Relaxed point defects in Na8Bi7SbO24 (R3)

Each is one defect in a periodic cell, named by the atoms that it adds and removes. Nearby atoms may have rearranged, and its site needn't be the most stable one. Unless it was free, the lattice is the bulk crystal's, which may come from another functional.

O in place of one Na atom (Bi14Na15O49Sb2, charge -1), loosely relaxed in r2SCAN:
80
Lattice="-5.5534 -9.6187 0 -11.1068 0 0 0 -6.4125 -10.6052" pbc="T T T"
Na -13.873 -14.452 -10.175
Na -8.335 -14.434 -10.192
Na -11.116 -9.632 -10.178
Na -5.557 -9.617 -10.15
O -9.525 -12.687 -9.173
O -9.012 -9.564 -9.196
O -3.438 -9.579 -9.18
O -12.237 -7.867 -9.177
O -6.651 -7.817 -9.169
O -9.33 -6.684 -9.199
O -3.774 -6.652 -9.161
O -11.811 -14.281 -9.133
O -6.25 -14.34 -9.149
O -15.007 -12.686 -9.141
O -12.028 -11.508 -9.142
O -6.55 -11.49 -9.145
Bi -13.859 -11.257 -8.111
Bi -8.38 -11.266 -8.12
Bi -11.116 -6.426 -8.128
Bi -5.56 -6.366 -8.042
Sb -11.117 -12.829 -7.91
Bi -5.567 -12.827 -7.777
Bi -8.326 -8.037 -7.847
Bi -2.798 -8.024 -7.83
O -10.104 -11.466 -6.866
O -4.851 -4.728 -6.896
O -12.799 -12.626 -6.846
O -7.397 -12.614 -6.752
O -13.195 -9.717 -6.77
O -7.683 -9.743 -6.775
O -10.145 -7.798 -6.795
O -4.575 -7.779 -6.782
O -7.275 -6.58 -6.799
O -1.67 -6.583 -6.781
O -10.408 -4.909 -6.762
O -4.422 -11.394 -6.743
Na -11.094 -9.668 -5.752
Na -8.314 -4.855 -5.761
Na -5.56 -9.523 -5.707
Na -2.951 -4.899 -5.697
Na -13.869 -11.215 -4.87
Na -8.28 -11.228 -4.884
Na -11.116 -6.423 -4.884
O -6.1 -5.733 -4.385
O -6.702 -4.559 -4.023
O -9.413 -9.451 -3.869
O -12.091 -8.259 -3.851
O -3.341 -6.349 -3.86
O -11.77 -11.086 -3.839
O -6.238 -11.087 -3.795
O -15.039 -9.559 -3.772
O -6.44 -8.417 -3.832
O -9.025 -6.343 -3.809
O -12.16 -4.661 -3.813
O -9.286 -3.436 -3.82
O -3.644 -3.439 -3.808
Bi -13.923 -8.053 -2.807
Bi -8.232 -8.034 -2.845
Bi -11.102 -3.172 -2.794
Bi -5.463 -3.145 -2.762
Bi -11.069 -9.559 -2.502
Sb -5.544 -9.643 -2.534
Bi -2.735 -4.855 -2.474
Bi -8.363 -4.815 -2.411
O -7.227 -9.406 -1.498
O -4.513 -8.288 -1.507
O -9.91 -8.163 -1.463
O -10.449 -1.589 -1.492
O -12.886 -9.361 -1.446
O -13.233 -6.553 -1.393
O -7.577 -6.532 -1.446
O -4.549 -4.587 -1.435
O -10.153 -4.529 -1.393
O -1.638 -3.388 -1.423
O -7.179 -3.346 -1.433
O -4.806 -1.627 -1.439
Na -8.35 -1.577 -0.465
Na -2.719 -1.567 -0.452
Na -5.503 -6.473 -0.443
Na -11.12 -6.443 -0.445

O in place of one Na atom (Bi14Na15O49Sb2, charge +2, atomic moments summing to 0.9 μB), loosely relaxed in r2SCAN:
80
Lattice="-5.5534 -9.6187 0 -11.1068 0 0 0 -6.4125 -10.6052" pbc="T T T"
Na -13.907 -14.447 -10.189
Na -11.139 -9.694 -10.179
Na -5.62 -9.596 -10.187
Na -8.34 -14.433 -10.136
O -6.651 -11.469 -9.172
O -3.518 -9.641 -9.182
O -9.082 -9.501 -9.16
O -12.305 -7.947 -9.21
O -6.732 -7.814 -9.17
O -3.82 -6.699 -9.208
O -11.851 -14.262 -9.133
O -15.067 -12.74 -9.055
O -9.571 -12.708 -9.124
O -12.067 -11.535 -9.131
O -9.347 -6.592 -9.061
O -6.215 -14.377 -8.91
Bi -13.875 -11.279 -8.093
Bi -8.488 -11.216 -8.119
Bi -11.191 -6.602 -8.101
Bi -5.604 -6.362 -8.143
Sb -11.162 -12.842 -7.866
Bi -2.897 -8.079 -7.856
Bi -5.668 -12.684 -7.782
Bi -8.334 -8.024 -7.771
O -12.843 -12.633 -6.815
O -10.161 -11.471 -6.826
O -7.702 -9.752 -6.758
O -13.262 -9.722 -6.764
O -10.157 -7.825 -6.75
O -4.65 -7.736 -6.774
O -1.762 -6.619 -6.843
O -4.961 -4.787 -6.837
O -7.462 -12.572 -6.749
O -4.453 -11.406 -6.697
O -7.227 -6.58 -6.741
O -10.578 -4.885 -6.261
Na -2.928 -4.869 -5.834
Na -11.14 -9.594 -5.703
Na -5.585 -9.591 -5.707
Na -8.19 -4.816 -5.651
O -11.175 -5.373 -5.105
Na -13.824 -11.179 -4.887
Na -8.321 -11.224 -4.856
Na -5.552 -6.438 -4.891
O -11.925 -4.47 -4.474
O -11.75 -11.121 -3.864
O -12.078 -8.314 -3.857
O -3.387 -6.346 -3.891
O -6.219 -11.04 -3.781
O -15.067 -9.522 -3.801
O -9.394 -9.475 -3.815
O -6.439 -8.287 -3.799
O -8.907 -6.313 -3.819
O -6.6 -4.668 -3.817
O -3.685 -3.522 -3.832
O -9.178 -3.414 -3.844
Bi -13.865 -8.089 -2.838
Bi -8.288 -8.031 -2.786
Bi -5.549 -3.174 -2.818
Bi -10.915 -3.037 -2.79
Bi -11.069 -9.597 -2.478
Sb -5.534 -9.547 -2.528
Bi -2.899 -4.896 -2.439
Bi -8.259 -4.843 -2.448
O -1.581 -3.458 -1.712
O -7.196 -9.363 -1.48
O -4.47 -8.202 -1.536
O -13.189 -6.52 -1.459
O -10.12 -4.499 -1.477
O -7.208 -3.339 -1.453
O -4.831 -1.7 -1.461
O -10.424 -1.496 -1.462
O -12.887 -9.366 -1.422
O -9.932 -8.198 -1.415
O -7.631 -6.524 -1.374
O -4.633 -4.57 -1.407
Na -11.088 -6.426 -0.453
Na -2.717 -1.581 -0.521
Na -5.552 -6.482 -0.407
Na -8.344 -1.581 -0.412

O in place of one Bi atom (Bi13Na16O49Sb2, charge +1, atomic moments summing to 1.7 μB), loosely relaxed in r2SCAN:
80
Lattice="-5.5534 -9.6187 0 -11.1068 0 0 0 -6.4125 -10.6052" pbc="T T T"
Na -5.485 -9.714 -10.267
Na -8.32 -14.27 -10.241
Na -13.803 -14.473 -10.137
Na -11.085 -9.641 -10.138
O -3.365 -9.591 -9.307
O -12.323 -7.75 -9.306
O -11.347 -14.423 -9.184
O -6.253 -14.29 -9.186
O -14.969 -12.692 -9.161
O -11.959 -11.678 -9.159
O -4.032 -6.343 -9.194
O -9.414 -12.61 -9.053
O -6.504 -11.408 -9.095
O -8.768 -9.353 -9.075
O -9.275 -6.658 -9.086
O -5.222 -5.945 -8.558
O -5.785 -8.355 -8.185
Bi -11.153 -6.378 -8.179
Bi -13.788 -11.296 -8.143
Bi -8.309 -11.148 -8.024
Bi -2.816 -8.043 -7.965
Sb -10.985 -12.832 -7.774
Bi -5.548 -12.8 -7.795
Bi -8.411 -7.924 -7.505
O -4.977 -8.262 -7.157
O -13.204 -9.678 -6.855
O -1.854 -6.544 -6.898
O -12.749 -12.634 -6.848
O -10.08 -11.37 -6.81
O -4.339 -11.416 -6.769
O -10.378 -7.803 -6.788
O -10.516 -4.914 -6.751
O -7.307 -12.496 -6.689
O -4.819 -4.658 -6.655
O -7.354 -6.524 -6.633
O -7.781 -9.708 -6.549
Na -11.171 -9.665 -5.691
Na -8.37 -4.72 -5.738
Na -2.753 -4.744 -5.715
Na -5.675 -9.88 -5.607
Na -5.649 -6.308 -5.081
Na -13.875 -11.216 -4.859
Na -11.141 -6.448 -4.858
Na -8.421 -11.22 -4.81
O -9.475 -9.412 -3.853
O -3.509 -6.384 -3.86
O -6.709 -4.608 -3.867
O -11.789 -11.118 -3.836
O -15.115 -9.553 -3.793
O -12.156 -8.298 -3.839
O -6.448 -8.292 -3.817
O -9.05 -6.303 -3.835
O -12.228 -4.66 -3.831
O -3.74 -3.466 -3.826
O -9.348 -3.415 -3.836
O -6.345 -11.074 -3.746
Bi -13.963 -8.083 -2.791
Bi -8.297 -7.994 -2.837
Bi -11.149 -3.175 -2.783
Bi -5.561 -3.202 -2.815
Bi -11.117 -9.596 -2.467
Sb -5.604 -9.621 -2.53
Bi -2.798 -4.865 -2.499
Bi -8.341 -4.78 -2.492
O -7.282 -9.352 -1.511
O -4.534 -8.313 -1.484
O -9.963 -8.154 -1.466
O -7.64 -6.471 -1.462
O -4.61 -4.592 -1.468
O -10.546 -1.574 -1.478
O -12.928 -9.39 -1.409
O -13.257 -6.56 -1.436
O -10.111 -4.468 -1.4
O -1.659 -3.463 -1.411
O -7.221 -3.332 -1.45
O -4.861 -1.682 -1.441
Na -2.693 -1.615 -0.641
Na -5.528 -6.481 -0.477
Na -11.078 -6.365 -0.502
Na -8.5 -1.597 -0.495

O in place of one Bi atom (Bi13Na16O49Sb2, charge +3, atomic moments summing to 1.7 μB), loosely relaxed in r2SCAN:
80
Lattice="-5.5534 -9.6187 0 -11.1068 0 0 0 -6.4125 -10.6052" pbc="T T T"
Na -13.844 -14.293 -10.329
Na -11.099 -9.688 -10.311
Na -8.358 -14.439 -10.228
Na -5.565 -9.635 -10.229
O -5.614 -14.629 -9.311
O -9.39 -6.446 -9.275
O -6.579 -11.615 -9.233
O -9.095 -9.468 -9.17
O -3.289 -9.475 -9.154
O -6.739 -7.753 -9.194
O -11.82 -14.21 -9.147
O -15.001 -12.653 -9.128
O -9.522 -12.71 -9.144
O -11.987 -11.458 -9.111
O -3.685 -6.651 -8.965
O -10.519 -5.955 -8.637
Bi -8.388 -11.246 -8.162
Bi -13.807 -11.254 -8.103
Bi -5.641 -6.299 -8.132
Sb -11.101 -12.8 -7.872
Bi -8.351 -8.025 -7.819
Bi -5.53 -12.741 -7.747
Bi -3.038 -8.121 -7.587
O -11.331 -7.977 -7.619
O -12.312 -7.02 -7.21
O -12.775 -12.585 -6.82
O -7.386 -12.613 -6.817
O -10.048 -11.478 -6.838
O -4.422 -11.286 -6.787
O -7.68 -9.724 -6.812
O -7.354 -6.5 -6.811
O -4.953 -4.776 -6.83
O -10.273 -7.909 -6.694
O -4.825 -7.731 -6.673
O -13.277 -9.75 -6.64
O -10.445 -4.714 -6.478
Na -8.22 -4.727 -5.657
Na -2.936 -4.646 -5.656
Na -11.164 -9.831 -5.63
Na -5.66 -9.652 -5.623
Na -13.948 -11.222 -4.796
Na -8.344 -11.209 -4.826
Na -11.112 -6.41 -4.834
Na -5.611 -6.444 -4.762
O -12.14 -8.29 -3.896
O -9.002 -6.383 -3.855
O -3.451 -6.323 -3.943
O -12.256 -4.588 -3.899
O -9.336 -3.483 -3.892
O -11.863 -11.148 -3.82
O -6.277 -11.051 -3.797
O -15.119 -9.501 -3.828
O -9.484 -9.473 -3.842
O -6.503 -8.328 -3.792
O -6.701 -4.665 -3.836
O -3.787 -3.425 -3.844
Bi -13.958 -8.035 -2.861
Bi -8.332 -8.07 -2.782
Bi -11.125 -3.166 -2.833
Bi -5.597 -3.212 -2.797
Bi -11.158 -9.606 -2.492
Sb -5.576 -9.62 -2.53
Bi -8.372 -4.846 -2.493
Bi -2.785 -4.8 -2.529
O -4.54 -8.239 -1.553
O -7.248 -9.407 -1.464
O -12.961 -9.325 -1.455
O -13.252 -6.507 -1.507
O -10.165 -4.528 -1.462
O -4.57 -4.537 -1.451
O -1.656 -3.376 -1.458
O -10.48 -1.579 -1.507
O -9.983 -8.242 -1.41
O -7.688 -6.533 -1.424
O -7.247 -3.426 -1.433
O -4.964 -1.681 -1.424
Na -5.533 -6.404 -0.602
Na -8.354 -1.61 -0.619
Na -2.862 -1.61 -0.614
Na -11.127 -6.422 -0.529

O in place of one Bi atom (Bi13Na16O49Sb2, charge -1), loosely relaxed in r2SCAN:
80
Lattice="-5.5534 -9.6187 0 -11.1068 0 0 0 -6.4125 -10.6052" pbc="T T T"
Na -13.958 -14.456 -10.145
Na -8.27 -14.474 -10.136
Na -5.569 -9.632 -10.064
Na -11.105 -9.543 -10.141
O -5.99 -14.672 -9.271
O -12.023 -7.399 -9.266
O -9.769 -6.7 -9.272
O -14.94 -12.607 -9.18
O -6.52 -11.785 -9.2
O -9.008 -9.616 -9.165
O -3.193 -9.361 -9.191
O -6.958 -7.706 -9.194
O -3.828 -6.632 -9.16
O -11.865 -14.241 -9.105
O -9.509 -12.771 -9.107
O -11.961 -11.46 -9.1
O -11.111 -6.418 -8.748
Bi -8.305 -11.323 -8.117
Bi -13.821 -11.156 -8.118
Bi -5.661 -6.389 -8.117
Sb -11.11 -12.824 -7.852
Bi -5.434 -12.966 -7.712
Bi -8.503 -8.062 -7.694
Bi -2.747 -7.85 -7.685
O -7.324 -12.644 -6.757
O -12.773 -12.525 -6.809
O -10.014 -11.541 -6.805
O -4.412 -11.297 -6.841
O -7.576 -9.783 -6.835
O -4.702 -7.798 -6.837
O -4.989 -4.801 -6.811
O -13.181 -9.649 -6.743
O -7.29 -6.577 -6.747
O -10.124 -8.013 -6.58
O -10.219 -4.773 -6.595
O -1.897 -6.494 -6.546
Na -5.561 -9.637 -5.763
Na -11.118 -9.788 -5.718
Na -8.198 -4.724 -5.716
Na -2.933 -4.727 -5.716
Na -11.109 -6.409 -5.266
Na -13.908 -11.195 -4.906
Na -8.305 -11.233 -4.906
Na -5.583 -6.455 -4.904
O -11.835 -11.155 -3.798
O -6.237 -11.07 -3.823
O -15.079 -9.492 -3.824
O -9.447 -9.535 -3.792
O -12.112 -8.277 -3.832
O -6.475 -8.319 -3.822
O -9.012 -6.358 -3.825
O -3.544 -6.307 -3.783
O -6.654 -4.68 -3.795
O -12.222 -4.629 -3.83
O -9.253 -3.419 -3.795
O -3.746 -3.431 -3.796
Bi -8.316 -8.066 -2.808
Bi -13.937 -8.027 -2.812
Bi -11.094 -3.174 -2.811
Bi -5.56 -3.214 -2.756
Sb -5.559 -9.626 -2.566
Bi -11.136 -9.609 -2.464
Bi -8.344 -4.844 -2.463
Bi -2.755 -4.804 -2.46
O -7.246 -9.424 -1.535
O -4.54 -8.265 -1.536
O -10.445 -1.572 -1.536
O -12.964 -9.37 -1.431
O -9.964 -8.211 -1.42
O -13.232 -6.524 -1.425
O -7.638 -6.547 -1.431
O -10.143 -4.529 -1.422
O -4.547 -4.525 -1.386
O -7.207 -3.431 -1.391
O -1.636 -3.34 -1.429
O -4.931 -1.68 -1.388
Na -5.493 -6.44 -0.475
Na -8.386 -1.664 -0.47
Na -2.818 -1.539 -0.481
Na -11.11 -6.421 -0.408

O in place of one Bi atom (Bi13Na16O49Sb2, charge -3), loosely relaxed in r2SCAN:
80
Lattice="-5.5534 -9.6187 0 -11.1068 0 0 0 -6.4125 -10.6052" pbc="T T T"
Na -8.403 -14.458 -10.16
Na -13.901 -14.461 -10.106
Na -11.125 -9.492 -10.092
Na -5.48 -9.721 -10.024
O -1.186 -7.28 -9.302
O -9.071 -6.77 -9.345
O -6.31 -14.552 -9.221
O -14.98 -12.642 -9.169
O -6.542 -11.73 -9.172
O -9.026 -9.673 -9.224
O -3.223 -9.408 -9.182
O -11.83 -14.278 -9.105
O -9.524 -12.77 -9.095
O -11.985 -11.486 -9.105
O -6.623 -7.994 -9.082
O -3.822 -6.613 -9.121
O -11.362 -6.283 -8.942
Bi -8.339 -11.286 -8.109
Bi -13.856 -11.172 -8.12
Bi -5.637 -6.459 -8.098
Sb -11.125 -12.858 -7.853
Bi -8.532 -7.986 -7.827
Bi -5.503 -12.991 -7.71
Bi -2.683 -7.82 -7.651
O -12.807 -12.565 -6.825
O -10.062 -11.558 -6.799
O -4.454 -11.306 -6.848
O -7.668 -9.752 -6.822
O -4.995 -4.81 -6.79
O -7.368 -12.6 -6.721
O -13.176 -9.691 -6.738
O -4.604 -7.77 -6.742
O -7.242 -6.619 -6.729
O -10.131 -8.023 -6.64
O -10.266 -4.7 -6.488
O -1.895 -6.506 -6.4
Na -11.1 -9.772 -5.763
Na -5.607 -9.599 -5.835
Na -8.191 -4.779 -5.771
Na -2.931 -4.715 -5.718
Na -11.065 -6.448 -5.311
Na -13.915 -11.2 -4.948
Na -8.309 -11.215 -4.941
Na -5.562 -6.447 -4.938
O -11.835 -11.159 -3.818
O -6.242 -11.063 -3.826
O -15.069 -9.505 -3.818
O -9.443 -9.52 -3.82
O -12.113 -8.267 -3.843
O -6.454 -8.312 -3.832
O -9.004 -6.345 -3.845
O -3.56 -6.298 -3.751
O -6.652 -4.68 -3.809
O -12.222 -4.631 -3.808
O -9.247 -3.393 -3.782
O -3.731 -3.424 -3.786
Bi -8.304 -8.057 -2.836
Bi -13.935 -8.027 -2.811
Bi -11.095 -3.165 -2.804
Bi -5.557 -3.214 -2.765
Sb -5.553 -9.626 -2.569
Bi -11.129 -9.607 -2.491
Bi -8.343 -4.832 -2.473
Bi -2.754 -4.802 -2.438
O -7.256 -9.43 -1.561
O -4.552 -8.256 -1.542
O -9.962 -8.188 -1.454
O -10.443 -1.567 -1.529
O -12.943 -9.368 -1.448
O -13.219 -6.528 -1.417
O -7.637 -6.542 -1.449
O -10.153 -4.545 -1.436
O -4.563 -4.545 -1.388
O -7.199 -3.424 -1.406
O -1.64 -3.326 -1.413
O -4.894 -1.675 -1.426
Na -5.532 -6.47 -0.405
Na -11.112 -6.412 -0.377
Na -8.291 -1.646 -0.398
Na -2.826 -1.516 -0.402

O in place of one Bi atom (Bi13Na16O49Sb2, charge +2, atomic moments summing to 0.9 μB), loosely relaxed in r2SCAN:
80
Lattice="-5.5534 -9.6187 0 -11.1068 0 0 0 -6.4125 -10.6052" pbc="T T T"
Na -13.856 -14.281 -10.314
Na -8.314 -14.436 -10.19
Na -11.083 -9.664 -10.239
Na -5.577 -9.674 -10.167
O -5.569 -14.675 -9.497
O -9.362 -6.492 -9.36
O -6.539 -11.72 -9.157
O -9.015 -9.523 -9.193
O -3.297 -9.482 -9.175
O -6.732 -7.745 -9.197
O -11.828 -14.187 -9.134
O -14.99 -12.652 -9.134
O -9.511 -12.715 -9.111
O -11.986 -11.441 -9.084
O -3.72 -6.641 -8.971
O -10.59 -6.076 -8.861
Bi -13.84 -11.274 -8.1
Bi -8.338 -11.278 -8.107
Bi -5.661 -6.282 -8.122
Sb -11.099 -12.778 -7.851
Bi -8.368 -8.024 -7.839
O -11.333 -8.156 -7.738
Bi -5.489 -12.868 -7.644
Bi -3.061 -8.138 -7.61
O -12.285 -7.112 -7.484
O -12.767 -12.567 -6.794
O -10.042 -11.471 -6.816
O -4.433 -11.284 -6.79
O -7.667 -9.699 -6.801
O -10.313 -8.039 -6.768
O -7.375 -6.499 -6.809
O -4.954 -4.77 -6.816
O -7.386 -12.578 -6.721
O -4.841 -7.725 -6.673
O -13.319 -9.754 -6.631
O -10.414 -4.811 -6.609
Na -8.325 -4.694 -5.677
Na -11.207 -9.861 -5.64
Na -5.653 -9.667 -5.638
Na -2.948 -4.608 -5.639
Na -11.083 -6.336 -4.966
Na -13.965 -11.217 -4.821
Na -8.341 -11.183 -4.832
Na -5.637 -6.419 -4.79
O -12.133 -8.258 -3.903
O -3.464 -6.293 -3.932
O -12.246 -4.575 -3.864
O -11.875 -11.133 -3.804
O -6.276 -11.041 -3.778
O -15.118 -9.492 -3.831
O -9.482 -9.451 -3.834
O -6.51 -8.313 -3.795
O -9.02 -6.355 -3.825
O -6.706 -4.643 -3.817
O -9.308 -3.427 -3.8
O -3.783 -3.395 -3.816
Bi -13.955 -8.012 -2.875
Bi -8.328 -8.046 -2.773
Bi -5.6 -3.195 -2.774
Bi -11.123 -3.144 -2.793
Bi -11.158 -9.584 -2.493
Sb -5.576 -9.598 -2.53
Bi -8.365 -4.828 -2.46
Bi -2.781 -4.781 -2.509
O -4.54 -8.204 -1.577
O -7.255 -9.397 -1.468
O -12.964 -9.307 -1.466
O -13.246 -6.496 -1.503
O -10.487 -1.545 -1.478
O -9.98 -8.224 -1.401
O -7.67 -6.521 -1.409
O -10.163 -4.513 -1.421
O -4.568 -4.527 -1.434
O -7.227 -3.424 -1.39
O -1.659 -3.355 -1.422
O -4.966 -1.658 -1.413
Na -8.346 -1.596 -0.596
Na -2.872 -1.589 -0.572
Na -11.121 -6.403 -0.482
Na -5.51 -6.387 -0.525

O in place of one Bi atom (Bi13Na16O49Sb2, charge -2, atomic moments summing to 0.9 μB), loosely relaxed in r2SCAN:
80
Lattice="-5.5534 -9.6187 0 -11.1068 0 0 0 -6.4125 -10.6052" pbc="T T T"
Na -8.369 -14.463 -10.155
Na -13.911 -14.443 -10.122
Na -11.116 -9.501 -10.098
Na -5.515 -9.676 -10.03
O -1.09 -7.33 -9.265
O -9.165 -6.762 -9.339
O -6.235 -14.632 -9.214
O -14.972 -12.629 -9.174
O -6.531 -11.755 -9.18
O -9.013 -9.661 -9.209
O -3.223 -9.394 -9.179
O -11.836 -14.271 -9.11
O -9.519 -12.772 -9.101
O -11.979 -11.482 -9.109
O -6.726 -7.904 -9.129
O -3.814 -6.627 -9.129
O -11.346 -6.319 -8.769
Bi -8.331 -11.302 -8.111
Bi -13.841 -11.173 -8.119
Bi -5.641 -6.437 -8.104
Sb -11.119 -12.851 -7.855
Bi -8.528 -8.02 -7.782
Bi -5.482 -12.973 -7.71
Bi -2.714 -7.849 -7.665
O -12.797 -12.561 -6.824
O -10.048 -11.557 -6.803
O -4.435 -11.304 -6.842
O -7.636 -9.77 -6.829
O -4.645 -7.794 -6.78
O -4.991 -4.812 -6.799
O -7.353 -12.62 -6.734
O -13.169 -9.681 -6.747
O -7.263 -6.609 -6.749
O -10.144 -8.016 -6.644
O -10.258 -4.738 -6.551
O -1.918 -6.533 -6.436
Na -11.098 -9.774 -5.756
Na -5.598 -9.615 -5.802
Na -8.201 -4.767 -5.762
Na -2.93 -4.726 -5.72
Na -11.088 -6.442 -5.307
Na -13.909 -11.193 -4.931
Na -8.308 -11.221 -4.93
Na -5.571 -6.447 -4.933
O -11.831 -11.152 -3.815
O -6.24 -11.063 -3.82
O -15.07 -9.496 -3.815
O -9.442 -9.516 -3.817
O -12.113 -8.266 -3.839
O -6.459 -8.308 -3.826
O -9.003 -6.346 -3.844
O -3.558 -6.297 -3.761
O -6.652 -4.672 -3.809
O -12.225 -4.622 -3.814
O -9.256 -3.4 -3.794
O -3.738 -3.422 -3.79
Bi -8.307 -8.054 -2.828
Bi -13.935 -8.02 -2.809
Bi -11.094 -3.164 -2.802
Bi -5.558 -3.208 -2.762
Sb -5.555 -9.62 -2.564
Bi -11.127 -9.602 -2.487
Bi -8.344 -4.83 -2.477
Bi -2.758 -4.798 -2.447
O -7.253 -9.419 -1.55
O -4.545 -8.256 -1.534
O -10.448 -1.565 -1.526
O -12.944 -9.363 -1.445
O -9.961 -8.193 -1.444
O -13.223 -6.518 -1.421
O -7.638 -6.534 -1.446
O -10.147 -4.535 -1.433
O -4.561 -4.533 -1.385
O -7.204 -3.419 -1.407
O -1.641 -3.329 -1.416
O -4.899 -1.669 -1.418
Na -5.522 -6.454 -0.434
Na -11.109 -6.409 -0.394
Na -8.332 -1.645 -0.427
Na -2.812 -1.517 -0.422

O in place of one Sb atom (Bi14Na16O49Sb, charge +1, atomic moments summing to 1.6 μB), loosely relaxed in r2SCAN:
80
Lattice="-5.5534 -9.6187 0 -11.1068 0 0 0 -6.4125 -10.6052" pbc="T T T"
Na -8.257 -14.532 -10.225
Na -14.069 -14.428 -10.236
Na -5.591 -9.659 -10.221
Na -11.012 -9.544 -10.233
O -11.91 -14.426 -9.42
O -11.899 -11.453 -9.36
O -6.197 -14.383 -9.2
O -15.021 -12.553 -9.19
O -12.244 -7.887 -9.181
O -6.665 -7.862 -9.18
O -9.3 -6.72 -9.182
O -3.747 -6.713 -9.237
O -6.555 -11.513 -9.142
O -8.976 -9.57 -9.123
O -3.552 -9.538 -9.147
O -9.443 -12.935 -8.867
Bi -13.595 -11.182 -8.424
Bi -5.551 -6.382 -8.217
Bi -11.105 -6.475 -8.135
Bi -8.315 -11.227 -8.028
O -10.444 -13.183 -7.864
Bi -5.533 -12.896 -7.835
Bi -8.299 -8.001 -7.788
Bi -2.791 -8.021 -7.816
O -4.569 -4.716 -7.128
O -13.187 -9.738 -6.854
O -4.581 -7.643 -6.76
O -1.659 -6.592 -6.78
O -7.171 -6.47 -6.818
O -10.413 -4.969 -6.795
O -7.271 -12.541 -6.694
O -7.594 -9.673 -6.719
O -10.105 -7.784 -6.749
O -14.134 -12.259 -6.612
O -9.865 -11.211 -6.575
O -15.471 -11.68 -6.459
Na -11.167 -9.563 -5.702
Na -5.513 -9.574 -5.673
Na -8.394 -4.821 -5.688
Na -2.671 -4.785 -5.694
Na -8.284 -11.202 -4.762
Na -5.577 -6.453 -4.83
Na -11.095 -6.429 -4.846
Na -13.877 -11.124 -4.669
O -11.773 -11.121 -3.859
O -3.457 -6.324 -3.861
O -6.675 -4.633 -3.874
O -3.732 -3.465 -3.869
O -6.226 -11.036 -3.787
O -15.091 -9.457 -3.799
O -9.446 -9.428 -3.842
O -12.118 -8.273 -3.841
O -6.453 -8.292 -3.784
O -8.981 -6.339 -3.848
O -12.196 -4.624 -3.837
O -9.296 -3.438 -3.825
Bi -13.929 -8.018 -2.793
Bi -8.292 -8.026 -2.791
Bi -11.102 -3.151 -2.794
Bi -5.539 -3.202 -2.829
Bi -11.108 -9.604 -2.48
Sb -5.558 -9.608 -2.518
Bi -8.327 -4.809 -2.485
Bi -2.762 -4.802 -2.494
O -7.247 -9.395 -1.493
O -4.528 -8.253 -1.497
O -4.58 -4.562 -1.467
O -7.198 -3.365 -1.465
O -1.66 -3.341 -1.458
O -4.862 -1.685 -1.462
O -10.434 -1.557 -1.501
O -12.926 -9.361 -1.44
O -9.956 -8.189 -1.429
O -13.251 -6.506 -1.428
O -7.661 -6.497 -1.416
O -10.121 -4.514 -1.43
Na -5.558 -6.429 -0.495
Na -8.337 -1.604 -0.455
Na -2.766 -1.589 -0.473
Na -11.123 -6.421 -0.386

O in place of one Sb atom (Bi14Na16O49Sb, charge +3, atomic moments summing to 1.7 μB), loosely relaxed in r2SCAN:
80
Lattice="-5.5534 -9.6187 0 -11.1068 0 0 0 -6.4125 -10.6052" pbc="T T T"
Na -8.186 -14.607 -10.319
Na -14.121 -14.479 -10.291
Na -5.555 -9.738 -10.288
Na -11.13 -9.54 -10.264
O -12.187 -11.426 -9.387
O -9.466 -12.831 -9.274
O -6.793 -8.076 -9.218
O -12.253 -7.826 -9.15
O -9.335 -6.738 -9.15
O -3.758 -6.742 -9.217
O -6.226 -14.316 -9.138
O -14.959 -12.707 -9.104
O -6.52 -11.462 -9.074
O -9.173 -9.655 -9.059
O -3.549 -9.508 -9.099
O -11.215 -14.182 -8.843
O -9.933 -13.795 -8.384
Bi -5.602 -6.694 -8.312
Bi -13.876 -11.187 -8.177
Bi -8.336 -11.253 -8.065
Bi -11.134 -6.395 -8.1
Bi -5.537 -12.841 -7.76
Bi -8.433 -8.061 -7.77
Bi -2.745 -8.025 -7.769
O -11.187 -12.152 -7.235
O -7.184 -6.49 -6.951
O -13.169 -9.734 -6.773
O -7.443 -12.601 -6.738
O -15.398 -11.489 -6.701
O -7.729 -9.728 -6.699
O -10.183 -7.746 -6.704
O -4.586 -7.648 -6.746
O -1.693 -6.55 -6.748
O -10.428 -4.903 -6.724
O -10.196 -11.39 -6.598
O -12.341 -12.236 -6.549
Na -5.531 -9.658 -5.675
Na -8.335 -4.841 -5.674
Na -11.197 -9.522 -5.559
Na -2.67 -4.83 -5.587
Na -13.917 -11.186 -4.75
Na -11.1 -6.437 -4.772
Na -8.307 -11.208 -4.684
Na -5.58 -6.52 -4.713
O -8.966 -6.379 -3.882
O -3.461 -6.352 -3.85
O -6.672 -4.651 -3.891
O -9.307 -3.493 -3.868
O -3.757 -3.484 -3.862
O -11.835 -11.117 -3.79
O -6.219 -11.099 -3.821
O -15.09 -9.495 -3.802
O -9.498 -9.462 -3.821
O -6.494 -8.371 -3.824
O -12.125 -8.277 -3.783
O -12.224 -4.651 -3.826
Bi -13.949 -8.053 -2.777
Bi -8.315 -8.068 -2.804
Bi -11.097 -3.195 -2.802
Bi -5.567 -3.214 -2.82
Sb -5.577 -9.653 -2.545
Bi -8.329 -4.85 -2.508
Bi -2.787 -4.832 -2.472
Bi -11.136 -9.625 -2.416
O -7.265 -9.447 -1.518
O -4.564 -8.291 -1.503
O -7.651 -6.541 -1.451
O -4.601 -4.583 -1.459
O -7.216 -3.425 -1.457
O -10.467 -1.594 -1.51
O -12.936 -9.348 -1.357
O -9.965 -8.211 -1.399
O -13.297 -6.535 -1.395
O -10.117 -4.542 -1.439
O -1.65 -3.405 -1.431
O -4.888 -1.717 -1.413
Na -5.567 -6.454 -0.498
Na -11.17 -6.377 -0.495
Na -8.379 -1.657 -0.542
Na -2.766 -1.639 -0.503
